Relaxed structures from a DFT study of these cases:
- Mg on In's site with added H near the interface of amorphous Al2O3 on amorphous In3GaZn2O8
- Mg on In's site near the interface of amorphous Al2O3 on amorphous In3GaZn2O8

They can include metastable forms and reference structures, such as a clean host or a free molecule. Learned potentials proposed many of the starting structures, and made any amorphous part.

A periodic cell (Al52Ga10HIn29MgO158Zn20), relaxed in r2SCAN:
271
Lattice="11 0 0 0 11 0 0 0 26.1985" pbc="T T T"
O 7.537 9.474 0.244
O 0.328 10.066 0.21
In 8.245 3.519 0.381
In 2.556 3.754 0.637
O 5.546 7.164 0.622
Zn 6.92 0.233 0.809
Zn 3.581 0.348 0.77
O 9.227 5.186 1.006
Ga 5.732 5.273 1.042
O 5.966 3.194 1.143
In 3.472 7.463 1.106
In 9.39 9.105 1.083
O 1.316 7.731 1.161
O 3.854 5.224 1.418
In 0.092 6.027 1.418
Zn 0.048 2.44 1.619
O 9.179 2.254 1.713
O 3.268 9.681 1.742
O 3.285 2.045 1.913
Zn 1.332 9.712 1.961
O 1.037 3.999 2.272
O 5.847 0.127 2.432
O 9.439 7.499 2.426
O 0.865 0.812 2.559
O 8.855 10.522 2.576
O 6.529 5.637 2.749
Zn 8.462 5.727 2.711
In 5.332 2.134 2.795
O 3.938 7.27 3.171
Zn 4.124 5.192 3.42
Ga 10.333 0.111 3.491
Ga 2.338 1.558 3.482
Zn 8.863 2.746 3.535
O 0.565 6.527 3.631
O 0.249 9.458 3.644
In 4.276 9.468 3.579
O 7.159 1.981 3.948
O 9.443 4.519 4.02
Ga 10.187 7.752 4.14
O 4.706 3.53 4.208
O 6.157 8.941 4.188
In 7.266 10.717 4.154
O 3.541 0.381 4.283
In 0.649 4.45 4.327
Zn 2.307 7.137 4.292
O 10.033 1.507 4.602
In 6.424 6.907 4.55
O 2.662 5.307 4.834
O 1.769 2.591 4.904
O 8.535 7.15 5.04
O 2.944 8.719 5.237
Zn 1.179 9.506 5.398
In 6.309 2.88 5.645
O 8.813 10.166 5.609
O 6.849 5.001 5.657
O 10.834 8.129 5.919
O 6.339 0.514 5.994
Zn 4.3 0.508 6.059
In 8.955 5.019 6.065
In 3.147 3.92 6.212
O 0.107 4.867 6.318
O 5.223 7.003 6.285
In 9.16 1.063 6.468
Zn 1.21 1.608 6.559
O 4.495 2.386 6.621
O 8.145 2.978 6.751
In 8.855 8.428 6.892
O 1.238 10.674 6.886
Zn 0.389 6.598 7.07
In 3.886 8.258 7.145
Zn 5.889 5.511 7.287
O 10.627 1.964 7.538
O 4.318 10.293 7.599
O 9.372 6.452 7.669
O 2.114 2.907 7.774
O 1.774 7.774 7.908
In 6.428 10.772 8.011
O 4.216 4.764 8.07
O 7.229 8.781 8.175
Ga 0.972 9.505 8.255
O 8.359 0.581 8.373
In 4.01 2.595 8.716
O 10.201 9.213 8.823
O 5.965 1.786 8.907
In 7.816 2.783 8.864
O 6.885 4.843 8.884
In 0.351 3.069 9.093
Zn 8.659 5.641 9.275
O 4.301 8.041 9.271
O 9.443 3.882 9.756
Zn 2.384 7.485 9.847
O 3.275 1.07 9.919
O 1.776 9.699 9.909
In 3.919 10.098 9.868
In 5.03 5.262 10.012
In 9.347 0.081 10.116
In 6.691 8.321 10.187
O 6.021 10.346 10.187
O 10.876 1.396 10.409
O 1.694 3.944 10.416
Ga 10.22 8.12 10.369
O 8.621 7.206 10.47
Zn 1.56 0.555 10.683
O 4.556 3.346 10.717
O 0.62 6.99 10.671
Zn 5.936 1.485 10.87
O 7.963 1.615 10.862
O 3.442 6.351 11.114
O 6.113 6.539 11.206
O 9.886 9.553 11.549
Ga 2.926 3.038 11.58
H 3.256 5.609 11.785
In 9.178 2.844 11.935
In 1.012 5.343 11.889
O 3.783 9.476 12
Zn 7.909 6.368 12.169
Mg 4.668 7.608 12.24
O 2.121 1.551 12.295
O 6.369 8.685 12.509
O 10.796 3.825 12.573
O 5.298 1.263 12.66
O 2.863 4.508 12.739
O 8.043 4.535 12.678
Zn 5.48 10.372 12.805
Ga 9.929 8.984 13.32
O 10.031 1.331 13.353
O 8.727 7.557 13.524
Ga 0.873 1.425 13.613
In 2.509 9.25 13.575
O 0.622 8.313 13.747
O 3.708 7.309 13.933
O 0.658 5.659 14.012
Zn 4.014 5.134 14.097
Ga 5.794 2.141 14.158
O 5.632 4 14.167
Al 10.911 4.122 14.304
Al 7.477 4.211 14.308
O 7.639 2.413 14.435
O 1.424 10.874 14.433
In 7.105 8.488 14.519
O 6.268 10.387 14.663
O 0.972 2.829 14.798
O 9.41 9.915 14.839
Al 0.667 7.053 14.996
In 9.114 1.077 15.233
O 9.445 4.369 15.279
O 7.296 5.667 15.403
O 3.058 9.269 15.629
Al 3.69 7.567 15.816
O 5.22 1.588 15.875
O 10.179 7.228 15.946
O 5.645 7.651 15.936
O 4.079 5.722 15.989
Al 8.947 5.951 16.068
O 1.953 6.808 16.12
Al 1.836 10.463 16.155
Al 6.094 0.06 16.252
Al 9.741 8.953 16.331
O 2.964 3.474 16.398
Al 5.787 5.83 16.452
Al 1.268 2.604 16.58
O 8.061 8.46 16.614
O 10.392 2.007 16.725
Al 2.399 5.14 16.694
O 7.778 0.387 16.762
O 2.064 1.052 16.828
Al 4.517 2.857 16.948
O 0.31 9.684 16.877
O 0.617 4.316 17.019
O 5.741 4.145 17.249
Al 9.773 3.588 17.31
O 5.472 9.844 17.378
Al 6.53 8.284 17.477
O 8.871 5.171 17.655
O 8.042 2.864 17.799
O 3.85 7.728 17.852
O 6.602 6.413 17.989
Al 7.252 4.403 18.16
O 2.603 10.209 18.195
Al 7.899 1.21 18.323
O 4.211 1.966 18.425
O 2.516 5.304 18.447
Al 4.093 9.373 18.355
Al 0.84 9.608 18.619
Al 2.541 1.077 18.668
O 1.427 2.549 18.708
Al 2.696 6.956 18.943
Al 1.067 4.366 19.048
O 10.207 3.489 19.147
O 1.309 7.992 19.135
O 6.466 0.604 19.174
O 6.806 8.569 19.238
O 10.133 9.096 19.218
O 9.314 0.864 19.335
O 0.022 5.762 19.442
O 0.79 0.198 19.502
Al 10.872 1.838 19.462
Al 7.187 6.838 19.695
O 7.465 4.726 19.899
Al 9.409 5.044 19.904
Al 10.641 7.446 19.889
Al 5.052 1.545 19.958
O 8.896 6.823 20.029
O 4.516 9.364 20.146
Al 9.453 10.34 20.238
Al 6.362 10.012 20.291
O 3.318 0.882 20.391
O 3.404 6.794 20.547
O 1.815 4.297 20.869
O 5.907 6.414 20.872
O 5.868 2.846 20.959
O 7.955 10.219 21.072
O 0.431 1.898 21.213
Al 6.107 4.653 21.313
Al 4.798 7.78 21.306
Al 0.943 0.189 21.404
O 5.539 0.378 21.386
O 2.058 9.821 21.533
Al 3.769 10.492 21.477
O 9.798 4.648 21.605
Al 2.905 5.493 21.618
O 0.119 7.451 21.606
O 10.404 10.399 21.701
O 6.142 8.801 21.979
Al 1.336 3.09 22.061
O 4.328 4.588 22.201
Al 6.468 1.698 22.291
Al 1.669 8.154 22.38
Al 0.067 5.764 22.495
O 3.59 8.269 22.59
O 8.134 2.285 22.676
Al 7.534 9.582 22.661
O 7.149 4.853 22.826
O 1.845 6.296 22.78
Al 8.784 4.08 22.946
O 2.727 2.412 22.993
O 0.596 4.035 23.307
O 3.946 10.913 23.292
O 0.974 0.416 23.416
Al 10.441 10.017 23.409
Al 4.103 3.405 23.504
O 8.962 8.913 23.469
O 7.002 0.087 23.574
O 5.55 2.39 23.682
O 9.799 5.899 23.761
Al 2.607 0.856 23.866
O 0.716 8.805 23.857
O 4.968 6.43 24.092
Al 8.491 1.482 24.248
Al 6.521 5.762 24.23
Al 4.102 7.897 24.217
Al 5.375 10.796 24.348
Al 9.219 7.388 24.413
O 9.799 0.322 24.56
O 9.303 3.362 24.585
O 7.519 7.121 24.834
O 5.341 9.094 24.821
Al 0.036 3.852 24.946
O 3.976 3.392 25.29
Al 0.491 0.608 25.362
O 2.776 8.037 25.353
O 2.312 0.62 25.548
Al 5.651 2.582 25.588
O 6.568 4.609 25.575
Al 0.982 8.406 25.623
O 7.426 1.782 25.652
O 5.152 0.76 25.828
O 10.227 7.765 25.808
Al 6.512 8.211 25.824
O 0.417 2.333 25.855
O 0.99 4.949 25.956

A periodic cell (Al52Ga10HIn29MgO158Zn20, charge +2), relaxed in HSE06:
271
Lattice="11 0 0 0 11 0 0 0 26.1985" pbc="T T T"
O 7.52 9.479 0.23
O 0.295 10.085 0.188
In 8.238 3.528 0.36
O 5.535 7.151 0.61
Zn 3.598 0.327 0.749
In 2.581 3.705 0.702
Zn 6.887 0.237 0.794
In 9.378 9.201 1.041
O 9.153 5.191 1.061
Ga 5.713 5.266 1.054
In 3.475 7.477 1.108
O 1.33 7.793 1.138
O 5.974 3.208 1.164
In 10.913 6.256 1.247
O 3.835 5.223 1.432
Zn 0.034 2.323 1.579
O 9.171 2.279 1.691
O 3.284 9.662 1.724
O 3.367 1.984 1.868
Zn 1.344 9.77 1.95
O 9.414 7.553 2.337
O 5.861 0.149 2.441
O 1.306 3.471 2.516
O 0.862 0.714 2.576
O 8.834 10.557 2.561
In 5.316 2.139 2.804
O 6.477 5.654 2.788
Zn 8.418 5.741 2.762
O 3.924 7.283 3.176
Ga 2.248 1.735 3.405
Zn 4.062 5.186 3.425
Ga 10.31 0.075 3.506
Zn 8.847 2.713 3.509
O 0.532 6.458 3.506
O 0.203 9.408 3.621
In 4.213 9.534 3.578
O 7.128 2.01 3.983
O 9.418 4.487 4.025
Ga 10.194 7.724 4.032
In 7.224 10.733 4.115
O 3.496 0.461 4.243
O 4.672 3.533 4.236
Zn 2.275 7.12 4.241
O 6.076 8.99 4.223
In 0.62 4.431 4.298
In 6.306 6.947 4.507
O 10.055 1.507 4.592
O 2.601 5.296 4.848
O 8.477 7.119 4.883
O 1.749 2.574 5.01
O 2.845 8.753 5.197
Zn 1.088 9.519 5.381
O 8.825 10.19 5.497
In 6.286 2.941 5.645
O 6.809 5.049 5.8
O 10.77 8.076 5.851
Zn 4.306 0.53 5.987
O 6.333 0.502 6.001
In 8.928 4.999 6.028
In 3.117 3.844 6.161
O 5.042 7.022 6.184
O 0.061 4.875 6.293
In 9.176 1.035 6.412
Zn 1.112 1.628 6.599
O 4.518 2.374 6.642
In 8.78 8.38 6.648
O 8.103 2.951 6.755
O 1.035 10.688 6.877
Zn 0.329 6.599 7.039
In 3.788 8.321 7.073
Zn 5.794 5.692 7.323
O 10.507 2.064 7.598
O 9.248 6.451 7.603
O 4.266 10.327 7.63
O 2.132 2.836 7.825
O 7.152 8.771 7.824
O 1.716 7.813 7.879
O 4.2 4.699 8.015
In 6.43 10.765 7.968
Ga 0.92 9.519 8.248
O 8.416 0.444 8.351
In 4.085 2.578 8.689
In 8.082 2.514 8.803
O 10.219 9.249 8.94
O 6.078 1.825 8.957
In 0.422 3.079 9.127
Zn 8.588 5.664 9.235
O 6.474 5.915 9.211
O 4.269 7.95 9.22
O 9.364 3.922 9.68
In 6.57 8.034 9.663
Zn 2.294 7.587 9.838
O 1.888 9.742 9.833
In 3.995 10.129 9.854
In 4.543 5.399 9.951
In 9.405 0.018 10.145
O 3.383 1.171 10.093
O 6.068 10.078 10.088
O 10.915 1.387 10.359
O 1.861 3.852 10.447
O 8.59 7.231 10.432
Ga 10.206 8.105 10.424
Zn 1.563 0.492 10.694
O 4.635 3.449 10.714
O 0.593 6.967 10.655
O 8.071 1.61 10.866
Zn 6.043 1.794 10.927
O 3.228 6.372 11.207
Ga 3.053 2.756 11.493
O 9.957 9.566 11.606
In 1.371 5.385 11.85
O 6.202 7.322 11.767
In 9.231 2.947 11.895
O 3.735 9.56 12.077
Zn 8.101 6.435 12.168
O 2.093 1.403 12.334
Mg 4.29 7.643 12.283
O 10.849 4.02 12.405
O 7.971 4.583 12.525
O 5.353 1.339 12.647
O 6.12 8.412 12.74
Zn 5.379 10.425 12.845
O 2.943 4.012 13.025
O 10.025 1.477 13.361
Ga 9.964 9.055 13.382
O 8.709 7.689 13.507
Ga 0.841 1.409 13.649
H 2.392 3.575 13.713
In 2.454 9.367 13.676
O 0.643 8.335 13.761
O 0.908 5.663 13.973
O 3.588 7.271 14.016
O 5.681 4.121 14.122
Al 10.948 4.216 14.145
Zn 4.081 5.257 14.099
Ga 5.807 2.274 14.15
Al 7.549 4.317 14.229
O 7.645 2.509 14.4
O 6.25 10.297 14.594
O 1.362 10.912 14.552
O 1.047 2.932 14.688
In 7.127 8.394 14.665
O 9.421 4.553 14.928
O 9.451 9.992 14.884
Al 0.731 7.048 14.985
In 9.072 1.154 15.221
O 7.305 5.78 15.345
O 3.055 9.3 15.666
O 5.204 1.599 15.805
O 10.189 7.253 15.868
Al 3.66 7.577 15.908
O 4.082 5.74 16.05
Al 8.99 5.944 15.978
O 5.628 7.66 15.994
Al 6.069 0.052 16.184
O 1.934 6.826 16.202
Al 9.772 8.973 16.344
Al 1.838 10.486 16.279
O 2.971 3.497 16.391
Al 1.263 2.661 16.521
Al 5.809 5.834 16.464
O 10.392 2.105 16.601
O 8.078 8.509 16.647
O 7.728 0.443 16.709
Al 2.399 5.155 16.746
O 2.03 1.116 16.859
Al 4.53 2.866 16.937
O 0.312 9.685 16.94
O 0.614 4.321 17.028
O 5.799 4.131 17.2
O 5.476 9.862 17.359
Al 9.816 3.559 17.453
O 8.889 5.112 17.512
Al 6.537 8.292 17.519
O 8.082 2.844 17.86
O 3.841 7.761 17.882
O 6.646 6.401 17.99
Al 7.296 4.401 18.146
O 2.596 10.241 18.17
Al 7.892 1.185 18.323
O 4.233 1.982 18.412
Al 4.099 9.412 18.366
O 2.519 5.31 18.494
Al 2.544 1.126 18.693
Al 0.84 9.61 18.683
O 1.421 2.573 18.785
Al 2.708 6.967 18.983
Al 1.096 4.371 19.137
O 6.473 0.584 19.18
O 10.209 3.484 19.231
O 1.325 7.999 19.185
O 9.341 0.845 19.302
O 6.804 8.555 19.259
O 10.147 9.083 19.26
Al 10.892 1.835 19.549
O 0.012 5.75 19.468
O 0.807 0.206 19.553
Al 7.208 6.817 19.711
O 7.511 4.742 19.888
Al 10.657 7.439 19.93
Al 5.073 1.544 19.953
Al 9.425 5.045 20.02
O 8.913 6.817 20.068
O 4.521 9.38 20.145
Al 9.464 10.342 20.25
Al 6.366 10.008 20.316
O 3.357 0.884 20.371
O 3.429 6.788 20.573
O 5.886 2.862 20.947
O 1.809 4.324 20.935
O 5.924 6.406 20.881
O 7.966 10.225 21.076
O 0.436 1.908 21.277
Al 6.108 4.656 21.339
Al 4.816 7.779 21.317
O 5.559 0.395 21.396
Al 0.944 0.195 21.463
Al 3.781 10.5 21.48
O 0.149 7.433 21.638
O 2.069 9.84 21.55
O 9.835 4.631 21.69
Al 2.927 5.508 21.669
O 10.403 10.403 21.716
O 6.152 8.818 21.963
Al 1.339 3.105 22.124
O 4.341 4.579 22.226
Al 6.462 1.728 22.287
Al 1.691 8.167 22.397
Al 0.111 5.769 22.57
O 3.607 8.294 22.584
O 8.13 2.282 22.701
Al 7.541 9.583 22.66
O 7.166 4.851 22.837
O 1.883 6.322 22.831
O 2.739 2.403 23.006
Al 8.78 4.049 22.99
O 3.965 10.921 23.286
O 0.983 0.424 23.419
O 0.663 4.066 23.396
Al 10.424 9.998 23.41
Al 4.105 3.398 23.527
O 8.957 8.9 23.471
O 7.028 0.082 23.589
O 5.552 2.39 23.689
O 9.853 5.92 23.822
Al 2.625 0.847 23.872
O 0.721 8.824 23.861
O 4.993 6.459 24.055
Al 8.435 1.406 24.243
Al 6.523 5.76 24.238
Al 4.115 7.912 24.21
Al 5.388 10.802 24.341
Al 9.22 7.392 24.422
O 9.789 0.305 24.54
O 9.314 3.388 24.615
O 5.355 9.1 24.812
O 7.53 7.109 24.851
Al 0.037 3.832 25.003
Al 0.495 0.594 25.315
O 3.966 3.385 25.308
O 2.794 8.044 25.346
O 2.311 0.565 25.536
Al 5.651 2.594 25.6
O 6.538 4.602 25.575
Al 1.018 8.467 25.615
O 7.421 1.789 25.655
O 5.165 0.761 25.817
O 0.426 2.291 25.839
O 10.243 7.775 25.818
Al 6.508 8.201 25.819
O 0.909 4.854 26.175

A periodic cell (Al52Ga10HIn29MgO158Zn20, charge +1, net moment 1 μB), relaxed in HSE06:
271
Lattice="11 0 0 0 11 0 0 0 26.1985" pbc="T T T"
O 7.532 9.467 0.246
O 0.32 10.055 0.205
In 8.236 3.525 0.4
O 5.523 7.176 0.598
In 2.579 3.759 0.66
Zn 6.923 0.227 0.805
Zn 3.588 0.346 0.769
O 9.232 5.174 1.024
Ga 5.736 5.3 1.047
O 5.988 3.198 1.142
In 3.462 7.471 1.099
O 1.31 7.709 1.138
In 9.379 9.095 1.076
O 3.865 5.226 1.419
In 0.096 6.008 1.415
Zn 0.059 2.419 1.613
O 9.187 2.262 1.706
O 3.266 9.679 1.749
O 3.299 2.041 1.917
Zn 1.329 9.712 1.949
O 1.046 3.983 2.276
O 5.859 0.138 2.438
O 9.466 7.493 2.399
O 0.868 0.797 2.571
O 8.857 10.507 2.574
Zn 8.46 5.742 2.72
In 5.355 2.137 2.782
O 6.52 5.676 2.76
O 3.924 7.274 3.153
Zn 4.13 5.184 3.42
Ga 10.325 0.097 3.498
Ga 2.349 1.542 3.474
Zn 8.882 2.728 3.532
O 0.577 6.507 3.614
O 0.249 9.448 3.634
In 4.266 9.459 3.578
O 7.167 1.982 3.951
O 9.44 4.511 4.024
Ga 10.211 7.742 4.102
In 7.258 10.714 4.148
O 4.731 3.517 4.193
O 6.134 8.947 4.211
O 3.536 0.365 4.296
In 0.651 4.443 4.318
Zn 2.323 7.109 4.29
O 10.043 1.495 4.608
In 6.418 6.918 4.59
O 2.671 5.279 4.842
O 1.78 2.587 4.883
O 8.538 7.152 4.99
O 2.945 8.71 5.224
Zn 1.184 9.497 5.382
In 6.326 2.911 5.616
O 8.826 10.195 5.578
O 6.848 5.021 5.711
O 10.836 8.114 5.888
O 6.356 0.524 5.993
In 8.958 5.019 6.046
Zn 4.335 0.546 6.051
In 3.137 3.882 6.203
O 0.102 4.865 6.298
O 5.174 6.967 6.291
In 9.142 1.075 6.467
Zn 1.186 1.583 6.51
O 4.547 2.427 6.639
O 8.127 2.981 6.767
In 8.875 8.431 6.798
O 1.234 10.655 6.874
Zn 0.377 6.594 7.057
In 3.885 8.29 7.109
Zn 5.838 5.488 7.343
O 10.625 1.959 7.51
O 9.347 6.458 7.628
O 4.328 10.322 7.62
O 2.141 2.834 7.737
O 1.784 7.783 7.871
O 7.183 8.794 7.944
In 6.44 10.801 8
O 4.175 4.742 8.147
Ga 0.957 9.491 8.234
O 8.357 0.583 8.387
In 4.017 2.6 8.727
O 10.202 9.207 8.815
O 5.958 1.734 8.948
In 7.781 2.799 8.858
O 6.819 4.881 8.982
In 0.384 3.015 9.064
Zn 8.663 5.615 9.229
O 4.362 8.048 9.21
O 9.464 3.861 9.683
Zn 2.3 7.498 9.799
In 6.54 8.146 9.79
O 1.856 9.687 9.851
In 3.973 10.13 9.852
O 3.309 1.108 10.028
In 9.305 0.096 10.14
In 4.84 5.268 10.127
O 6.066 10.156 10.235
Ga 10.154 8.078 10.333
O 10.875 1.366 10.379
O 1.831 3.717 10.372
O 8.505 7.225 10.38
O 0.526 6.929 10.608
Zn 1.528 0.48 10.655
O 4.647 3.3 10.756
Zn 5.987 1.683 10.944
O 7.994 1.692 10.873
O 3.202 6.345 11.082
O 5.983 6.689 11.215
O 9.863 9.545 11.517
Ga 3.007 2.771 11.564
In 9.276 2.97 11.833
In 1.429 5.302 11.752
Zn 7.839 6.371 12.077
O 3.743 9.511 12.072
Mg 4.381 7.529 12.158
O 2.118 1.312 12.335
O 10.853 4.064 12.422
O 7.949 4.527 12.567
O 5.362 1.231 12.705
O 2.874 4.101 12.846
Zn 5.409 10.347 12.838
O 5.978 8.458 12.896
O 10.035 1.435 13.31
Ga 9.884 9.002 13.288
O 8.595 7.659 13.407
Ga 0.851 1.461 13.613
In 2.385 9.475 13.597
H 2.779 6.659 13.831
O 0.582 8.38 13.755
O 3.4 7.396 13.921
O 0.968 5.713 14.029
Al 0.005 4.26 14.144
Ga 5.916 2.072 14.21
O 5.688 3.905 14.248
Al 7.543 4.229 14.253
Zn 3.826 4.356 14.403
O 7.714 2.433 14.477
O 6.301 10.37 14.643
O 1.313 10.953 14.573
O 0.942 2.902 14.746
In 7.139 8.444 14.67
O 9.386 9.931 14.83
O 9.459 4.534 14.967
Al 0.667 7.104 14.994
In 9.149 1.097 15.202
O 7.277 5.713 15.343
O 3.042 9.327 15.618
O 5.238 1.545 15.903
O 4.016 5.76 15.908
O 10.125 7.261 15.857
Al 3.622 7.614 15.921
Al 8.958 5.92 15.964
O 5.583 7.653 15.956
O 1.896 6.887 16.209
Al 6.121 0.029 16.267
O 3.017 3.515 16.277
Al 9.727 8.983 16.327
Al 1.831 10.5 16.26
Al 5.75 5.82 16.382
Al 1.212 2.634 16.514
O 10.376 2.061 16.68
Al 2.352 5.18 16.701
O 8.038 8.502 16.654
O 7.797 0.398 16.751
O 2.049 1.129 16.863
O 0.28 9.697 16.919
Al 4.537 2.837 16.956
O 0.641 4.317 17.028
O 5.731 4.154 17.204
Al 9.76 3.546 17.431
O 5.463 9.827 17.378
O 8.871 5.12 17.523
Al 6.495 8.251 17.513
O 8.027 2.86 17.849
O 3.82 7.755 17.865
O 6.6 6.388 17.955
Al 7.245 4.432 18.121
O 2.577 10.234 18.158
Al 7.892 1.197 18.333
O 4.197 2.012 18.447
O 2.525 5.307 18.449
Al 4.075 9.403 18.372
Al 2.524 1.123 18.703
Al 0.815 9.615 18.662
O 1.412 2.575 18.776
Al 2.683 6.96 18.967
Al 1.087 4.374 19.093
O 6.449 0.588 19.157
O 10.191 3.488 19.199
O 1.306 8.002 19.161
O 9.322 0.867 19.334
O 6.768 8.528 19.255
O 10.132 9.097 19.257
O 0.012 5.757 19.438
O 0.795 0.209 19.537
Al 10.878 1.842 19.532
Al 7.18 6.796 19.697
O 7.476 4.756 19.866
Al 10.637 7.443 19.907
Al 5.06 1.545 19.97
Al 9.409 5.049 19.963
O 8.896 6.817 20.016
O 4.495 9.371 20.143
Al 6.346 9.994 20.303
Al 9.452 10.351 20.257
O 3.332 0.877 20.381
O 3.407 6.786 20.556
O 1.811 4.319 20.898
O 5.899 6.396 20.878
O 5.888 2.845 20.966
O 7.945 10.217 21.059
O 0.432 1.904 21.259
Al 6.096 4.644 21.339
Al 4.799 7.773 21.313
O 5.541 0.382 21.38
Al 0.934 0.193 21.462
O 2.051 9.829 21.54
Al 3.765 10.492 21.485
O 9.808 4.649 21.634
O 0.119 7.437 21.617
Al 2.91 5.505 21.653
O 10.388 10.413 21.723
O 6.136 8.811 21.953
Al 1.338 3.106 22.09
O 4.325 4.577 22.216
Al 6.483 1.691 22.312
Al 1.664 8.164 22.392
Al 0.073 5.769 22.527
O 3.588 8.285 22.582
O 8.139 2.31 22.696
Al 7.518 9.595 22.655
O 7.146 4.864 22.837
O 1.847 6.313 22.802
O 2.723 2.421 23.011
Al 8.79 4.121 22.988
O 0.601 4.055 23.331
O 3.946 10.928 23.286
O 0.984 0.418 23.419
Al 10.412 10.006 23.424
Al 4.108 3.398 23.522
O 8.938 8.913 23.462
O 6.986 0.096 23.55
O 5.55 2.386 23.689
O 9.764 5.898 23.755
Al 2.611 0.861 23.876
O 0.702 8.81 23.855
O 4.964 6.453 24.059
Al 6.505 5.774 24.237
Al 4.097 7.916 24.214
Al 8.531 1.535 24.265
Al 5.376 10.816 24.34
Al 9.199 7.392 24.41
O 9.802 0.328 24.555
O 9.319 3.365 24.604
O 7.504 7.131 24.83
O 5.341 9.111 24.804
Al 0.056 3.822 24.968
O 3.982 3.385 25.303
O 2.773 8.049 25.347
Al 0.499 0.587 25.358
O 2.315 0.596 25.547
O 7.434 1.796 25.646
Al 5.66 2.58 25.594
O 6.566 4.634 25.588
Al 0.972 8.404 25.62
O 5.163 0.761 25.83
O 10.214 7.777 25.788
Al 6.5 8.222 25.813
O 0.423 2.304 25.851
O 1.001 4.917 25.976
